Relaxed structures from a DFT study of a free-standing (111) film of 5 cation layers cut from polar orthorhombic (Pca21) ZrO2; polar axis c, with 4 H2O taken up on each face per 46 Å² cell

They can include metastable forms, forms that only their symmetry keeps from distorting, and reference structures, such as a clean host or a free molecule. Many lattices were held, and may come from another functional. Learned potentials proposed many of the starting structures, and made any amorphous part.

A film (16 H, 48 O and 20 Zr atoms), relaxed in r2SCAN+rVV10:
84
Lattice="7.1749 0 0 3.5716 6.3778 0 0 0 32.4" pbc="T T F"
H 3.442 5.044 6.975
H 4.671 2.322 7.517
H 7.947 3.235 7.632
H 2.345 3.276 7.59
O 3.548 4.34 7.62
H 5.927 4.963 7.726
O 5.569 2.036 7.751
O 1.559 2.68 7.797
H 6.02 2.936 7.838
H 0.769 0.526 8.002
H 8.549 5.875 8.007
O 6.632 4.411 8.084
O 1.09 0.155 8.832
O 8.788 5.89 8.939
O 3.648 2.582 9.461
Zr 3.511 4.769 9.72
Zr 1.86 1.782 10.005
O 7.011 2.523 10.012
Zr 5.305 1.446 10.055
Zr 7.182 4.651 10.132
O 3.403 0.284 10.66
O 9.048 3.86 10.665
O 5.193 4.507 10.739
O 6.536 0.016 11.045
O 1.609 1.548 12.001
O 4.783 2.034 11.955
O 7.216 4.589 12.311
Zr 3.484 0.478 12.846
Zr 5.384 3.732 12.949
O 3.406 4.485 12.932
Zr 7.159 0.268 13.051
Zr 8.859 3.435 13.052
O 5.42 5.836 13.632
O 6.979 2.291 13.654
O 5.203 0.033 13.754
O 2.964 2.068 14.086
O 8.317 4.04 14.928
O 5.171 3.542 14.979
O 7.22 0.213 15.277
Zr 7.054 2.471 15.814
O 3.402 0.111 15.888
Zr 8.968 5.731 15.94
Zr 5.249 5.43 16.015
Zr 3.586 2.285 16.081
O 5.43 1.448 16.626
O 3.364 4.298 16.635
O 1.601 2.043 16.739
O 6.528 4.07 17.067
O 4.68 6.04 17.9
O 8.76 5.548 17.983
O 3.628 2.238 18.262
Zr 3.448 4.488 18.821
Zr 1.793 1.356 18.879
O 6.973 2.106 18.874
Zr 5.246 1.065 19.039
Zr 7.154 4.269 19.055
O 6.906 6.298 19.527
O 8.996 3.434 19.615
O 5.174 4.031 19.738
O 10.072 6.072 20.11
O 1.613 1.138 20.926
O 4.578 1.67 20.892
O 7.249 4.345 21.253
Zr 3.374 0.075 21.685
Zr 5.341 3.394 21.924
Zr 8.76 2.998 21.973
O 3.282 4.107 21.961
Zr 10.699 6.33 22.096
O 6.869 2 22.279
O 5.337 5.451 22.48
O 8.686 6.162 22.847
O 2.736 1.544 23.136
H 8.534 5.351 23.423
H 3.468 1.978 23.639
O 4.949 2.855 23.904
O 8.335 3.824 23.864
H 5.517 2.131 24.198
H 7.54 3.545 24.331
O 0.201 0.284 24.36
H 1.121 0.561 24.488
H 3.645 5.775 24.872
H 4.023 3.808 24.999
H 2.513 4.124 25.012
O 3.359 4.399 25.425

A film (16 H, 48 O and 20 Zr atoms), relaxed in r2SCAN+rVV10:
84
Lattice="7.1749 0 0 3.5716 6.3778 0 0 0 33.4" pbc="T T F"
H 3.425 5.043 6.994
H 4.655 2.322 7.535
H 2.33 3.275 7.609
O 3.532 4.338 7.639
H 7.932 3.233 7.652
H 5.914 4.962 7.743
O 5.553 2.035 7.767
O 1.544 2.678 7.816
H 6.004 2.934 7.854
H 0.754 0.522 8.021
H 8.534 5.876 8.026
O 6.619 4.41 8.101
O 1.077 0.152 8.851
O 8.773 5.89 8.958
O 3.633 2.581 9.48
Zr 3.495 4.768 9.739
Zr 1.845 1.78 10.022
O 6.996 2.522 10.029
Zr 5.289 1.446 10.074
Zr 7.166 4.65 10.15
O 3.388 0.284 10.68
O 9.032 3.859 10.683
O 5.178 4.505 10.757
O 6.522 0.015 11.062
O 1.594 1.55 12.019
O 4.771 2.033 11.974
O 7.2 4.587 12.329
Zr 3.468 0.479 12.864
O 3.392 4.485 12.945
Zr 5.367 3.733 12.969
Zr 7.141 0.268 13.067
Zr 8.844 3.435 13.068
O 5.402 5.839 13.647
O 6.964 2.291 13.675
O 5.187 0.029 13.769
O 2.954 2.071 14.103
O 8.312 4.035 14.947
O 5.155 3.551 15
O 7.202 0.209 15.296
Zr 7.041 2.471 15.83
O 3.389 0.111 15.899
Zr 5.233 5.437 16.04
Zr 8.951 5.732 15.957
Zr 3.566 2.289 16.101
O 5.412 1.455 16.64
O 3.348 4.298 16.669
O 1.586 2.029 16.755
O 6.526 4.073 17.08
O 4.68 6.035 17.928
O 8.743 5.569 18
O 3.61 2.229 18.287
Zr 1.77 1.364 18.912
O 6.954 2.106 18.886
Zr 3.436 4.486 18.855
Zr 5.227 1.073 19.042
Zr 7.141 4.275 19.062
O 8.969 3.445 19.58
O 6.889 6.298 19.568
O 5.171 4.014 19.759
O 10.076 6.092 20.112
O 4.599 1.651 20.924
O 1.597 1.173 20.971
O 7.247 4.32 21.282
Zr 3.379 0.068 21.713
Zr 5.343 3.384 21.924
O 3.273 4.101 21.868
Zr 8.754 3.01 22.069
Zr 10.678 6.331 22.08
O 6.833 1.99 22.414
O 5.32 5.456 22.457
O 8.692 6.141 22.878
O 2.766 1.51 23.183
H 8.585 5.345 23.49
H 3.475 1.954 23.7
O 8.45 3.823 23.909
O 4.821 3.101 23.954
H 4.279 3.825 24.291
H 1.278 0.157 24.391
O 3.893 6.374 24.381
H 7.914 3.401 24.597
H 7.095 0.786 24.842
H 5.885 2.577 24.922
O 6.652 2.229 25.498
H 6.341 2.244 26.406

A film (16 H, 48 O and 20 Zr atoms), relaxed in r2SCAN+rVV10:
84
Lattice="7.1749 0 0 3.5716 6.3778 0 0 0 32.3" pbc="T T F"
H 4.122 4.362 7.015
H 4.699 1.971 7.285
H 7.9 3.221 7.536
H 2.287 3.396 7.469
O 3.313 4.614 7.468
H 6.25 5.132 7.464
O 5.621 1.916 7.565
H 5.91 2.882 7.622
O 1.557 2.727 7.675
H 8.872 5.825 7.844
H 0.722 0.41 7.87
O 6.484 4.337 7.952
O 1.104 0.175 8.724
O 8.715 5.892 8.794
O 3.683 2.611 9.274
Zr 3.515 4.796 9.599
Zr 1.879 1.814 9.841
Zr 5.306 1.442 9.913
O 6.999 2.545 9.852
Zr 7.166 4.659 9.98
O 3.405 0.306 10.507
O 9.05 3.872 10.515
O 5.186 4.538 10.63
O 6.522 0.031 10.916
O 1.605 1.563 11.841
O 4.77 2.056 11.801
O 7.22 4.606 12.152
Zr 3.482 0.496 12.692
Zr 5.384 3.749 12.8
O 3.401 4.503 12.794
Zr 7.161 0.285 12.914
Zr 8.858 3.446 12.902
O 6.976 2.309 13.503
O 5.424 5.85 13.49
O 5.197 0.06 13.61
O 2.955 2.08 13.939
O 5.166 3.556 14.833
O 8.309 4.06 14.776
O 7.219 0.231 15.13
Zr 7.051 2.489 15.667
O 3.398 0.129 15.75
Zr 8.963 5.749 15.792
Zr 3.583 2.301 15.934
Zr 5.246 5.444 15.869
O 5.428 1.464 16.479
O 3.359 4.315 16.487
O 1.597 2.064 16.593
O 6.524 4.086 16.921
O 8.756 5.565 17.836
O 4.676 6.057 17.753
O 3.625 2.255 18.115
Zr 1.789 1.373 18.732
O 6.968 2.123 18.729
Zr 3.444 4.505 18.675
Zr 5.242 1.082 18.894
Zr 7.149 4.286 18.91
O 6.902 6.315 19.382
O 8.992 3.451 19.469
O 5.169 4.048 19.592
O 10.069 6.088 19.965
O 4.574 1.687 20.748
O 1.609 1.155 20.78
O 7.245 4.363 21.107
Zr 3.37 0.093 21.541
Zr 8.756 3.015 21.825
Zr 5.337 3.412 21.781
O 3.277 4.125 21.817
Zr 10.694 6.347 21.952
O 6.865 2.017 22.134
O 5.333 5.468 22.336
O 8.682 6.179 22.704
O 2.731 1.561 22.992
H 8.53 5.366 23.278
H 3.462 1.996 23.495
O 8.333 3.841 23.718
O 4.944 2.873 23.76
H 5.512 2.149 24.054
O 0.198 0.303 24.217
H 7.539 3.563 24.185
H 1.117 0.58 24.344
H 3.641 5.795 24.731
H 4.018 3.827 24.86
H 2.51 4.143 24.871
O 3.355 4.418 25.285
